Relaxed surfaces of GaMgTeSb (R3m)

Miller indices refer to the conventional cell with roughly a = 4.4 Å, c = 22.0 Å. A slab's termination, or an adsorbate's site, needn't be the most stable one. Unless it was free, the lattice is the bulk crystal's, which may come from another functional.

A (01-18) slab (7 Ga, 7 Mg, 7 Sb and 7 Te atoms), relaxed in r2SCAN+rVV10 with the first 12 atoms held:
28
Lattice="4.3957 0 0 0 12.5634 0 0 0 27.9245" pbc="T T F"
Te 0 8.009 11.646
Ga 2.198 3.349 11.715
Sb 0 1.835 11.793
Mg 2.198 9.665 11.762
Te 2.198 4.934 13.888
Ga 0 0.273 13.958
Mg 0 6.589 14.005
Sb 2.198 11.323 14.036
Te 0 1.858 16.131
Mg 2.198 3.513 16.248
Ga 2.198 9.76 16.201
Sb 0 8.247 16.279
Te 0 1.587 6.848
Sb 0 7.805 7.204
Mg 2.198 2.978 7.572
Ga 2.198 9.05 7.923
Mg 0 0.377 9.329
Te 2.198 11.192 9.416
Ga 0 6.394 9.493
Sb 2.198 4.911 9.571
Sb 2.198 5.235 18.42
Te 2.198 11.349 18.387
Ga 0 6.715 18.495
Mg 0 0.516 18.61
Ga 2.198 3.251 20.141
Mg 2.198 9.281 20.157
Sb 0 2.067 20.945
Te 0 7.9 20.9

A (11-20) slab (7 Ga, 7 Mg, 7 Sb and 7 Te atoms), relaxed in r2SCAN+rVV10:
28
Lattice="7.6136 0 0 2.5379 7.4018 0 0 0 27.5072" pbc="T T F"
Te 7.636 2.645 6.833
Sb 5.197 6.744 6.967
Mg 5.337 4.013 7.546
Ga 0.334 0.2 7.753
Mg 8.792 3.681 9.152
Te 3.743 2.681 9.327
Ga 6.239 7.37 9.315
Sb 8.776 6.513 9.419
Te 7.564 2.677 11.476
Mg 5.002 3.744 11.55
Sb 5.029 6.567 11.559
Ga 10.101 7.373 11.589
Ga 3.741 0 13.754
Te 3.735 2.688 13.754
Mg 8.781 3.716 13.754
Sb 8.805 6.547 13.754
Sb 5.029 6.567 15.949
Ga 10.101 7.373 15.918
Te 7.564 2.677 16.031
Mg 5.002 3.744 15.958
Sb 8.776 6.513 18.088
Te 3.743 2.681 18.18
Ga 6.239 7.37 18.192
Mg 8.792 3.681 18.355
Ga 0.334 0.2 19.754
Mg 5.337 4.013 19.961
Sb 5.197 6.744 20.54
Te 7.636 2.645 20.674

A (01-15) slab (5 Ga, 5 Mg, 5 Sb and 5 Te atoms), relaxed in r2SCAN+rVV10 with the first 8 atoms held:
20
Lattice="4.3957 0 0 2.1979 9.749 0 0 0 27.7125" pbc="T T F"
Ga 4.396 9.605 11.457
Sb 2.198 8.15 11.882
Mg 4.396 3.536 12.941
Te 2.198 1.898 13.208
Ga 2.198 7.128 14.348
Sb 4.396 5.673 14.772
Mg 2.198 1.059 15.831
Te 2.198 9.17 16.098
Te 2.198 6.812 7.088
Mg 4.396 8.306 7.502
Sb 2.198 0.938 8.959
Ga 4.396 2.349 8.953
Mg 2.198 6.224 9.806
Te 4.396 4.562 10.308
Sb 2.198 3.349 17.426
Ga 4.396 4.845 17.359
Mg 2.198 8.195 18.802
Te 4.396 6.572 19.276
Ga 2.198 1.749 19.517
Sb 4.396 0.757 20.489

A (10-17) slab (12 Ga, 12 Mg, 12 Sb and 12 Te atoms), relaxed in r2SCAN+rVV10 with the first 20 atoms held:
48
Lattice="8.7915 0 0 -2.1979 11.5623 0 0 0 28.942" pbc="T T F"
Mg 2.198 1.446 12.034
Mg 6.594 1.446 12.034
Sb 0 6.172 12.309
Sb 4.396 6.172 12.309
Ga 0 8.652 13.297
Ga 4.396 8.652 13.297
Te 0 1.736 13.668
Te 4.396 1.736 13.668
Mg 0 4.371 14.471
Mg 4.396 4.371 14.471
Sb 2.198 9.097 14.746
Sb 6.594 9.097 14.746
Ga 0 0.015 15.734
Ga 4.396 0.015 15.734
Te 2.198 4.661 16.105
Te 6.594 4.661 16.105
Mg 2.198 7.295 16.908
Mg 6.594 7.295 16.908
Sb 2.198 0.459 17.183
Sb 6.594 0.459 17.183
Sb 0.734 0.345 7.397
Sb 3.629 0.355 7.388
Te 2.37 7.412 8.589
Te 6.391 7.363 8.573
Ga 0.11 2.334 8.885
Ga 4.251 2.332 8.891
Mg 2.247 10.102 9.437
Mg 6.498 10.065 9.423
Mg -0.024 7.697 9.726
Sb 6.578 3.234 9.846
Sb 2.179 3.443 10.049
Ga 6.495 5.817 10.727
Ga 2.279 5.974 10.799
Te -0.025 10.274 11.18
Te 4.383 10.388 11.199
Ga 2.253 2.9 18.096
Ga 6.59 2.903 18.17
Te -0.036 7.638 18.623
Te 4.403 7.656 18.646
Mg 3.765 10.274 19.271
Sb 0.074 3.423 19.527
Mg -0.075 10.338 19.456
Sb 4.402 3.474 19.623
Ga 2.911 5.723 19.982
Te 0.485 1.033 20.996
Mg 3.258 1.366 20.996
Ga 0.445 6.019 21.065
Te 2.011 10.423 21.326
